Relaxed point defects in In2AsP (P-4m2)

Each is one defect in a periodic cell, named by the atoms that it adds and removes. Nearby atoms may have rearranged, and its site needn't be the most stable one. Unless it was free, the lattice is the bulk crystal's, which may come from another functional.

One interstitial S atom (As16In32P16S), relaxed in r2SCAN with the lattice free:
65
Lattice="-8.5162 -8.5982 0.0627 -8.4789 8.561 -0.0499 -0.0469 -25.6592 -11.8793" pbc="T T T"
As -8.484 -21.41 -11.872
As -4.284 -21.341 -11.874
As -8.515 -17.12 -11.903
As -8.574 -29.944 -11.843
As -12.801 -25.66 -11.847
In -12.656 -23.385 -10.535
In -12.772 -19.194 -10.39
In -8.606 -14.947 -10.434
In -8.575 -27.786 -10.321
In -8.52 -23.537 -10.311
In -4.283 -23.495 -10.344
In -8.559 -19.268 -10.348
In -4.289 -19.195 -10.325
P -6.362 -14.364 -9.343
P -14.908 -19.082 -8.951
P -10.658 -23.545 -8.893
P -6.392 -23.547 -8.877
P -6.432 -19.407 -8.893
P -10.677 -19.279 -8.89
P -2.164 -19.244 -8.885
P -10.66 -14.981 -8.897
S -5.429 -15.645 -7.956
In -10.689 -17.14 -7.462
In -2.237 -17.09 -7.466
In -10.651 -12.825 -7.466
In -6.418 -12.555 -7.539
In -6.427 -21.485 -7.396
In -10.687 -21.425 -7.425
In -14.909 -17.047 -7.428
In -6.429 -17.671 -7.064
As -4.312 -12.863 -5.95
As -8.54 -8.538 -5.98
As -8.525 -4.29 -5.965
As -12.769 -12.905 -5.893
As -8.501 -12.85 -5.947
As -4.273 -8.573 -5.938
As -8.635 -17.206 -5.804
As -12.664 -8.777 -5.737
In -12.785 -6.478 -4.453
In -8.49 -14.994 -4.376
In -8.482 -10.685 -4.436
In -4.264 -10.734 -4.406
In -8.52 -6.429 -4.407
In -4.25 -6.438 -4.405
In -8.546 -2.184 -4.379
In -12.688 -10.873 -4.221
P -10.65 -6.427 -2.96
P -2.108 -6.423 -2.973
P -6.386 -2.159 -2.962
P -10.525 -10.734 -2.887
P -6.382 -10.713 -2.935
P -14.874 -6.445 -2.944
P -6.387 -6.434 -2.948
P -10.661 -2.158 -2.944
In -2.012 -4.271 -1.559
In -6.373 0.005 -1.553
In -10.619 -8.564 -1.495
In -6.388 -8.571 -1.491
In -14.855 -4.289 -1.519
In -10.651 -4.294 -1.509
In -6.394 -4.289 -1.51
In -10.63 0.007 -1.543
As -4.172 -4.154 -0.106
As -8.502 0.001 0.001
As -4.234 0.036 -0.014
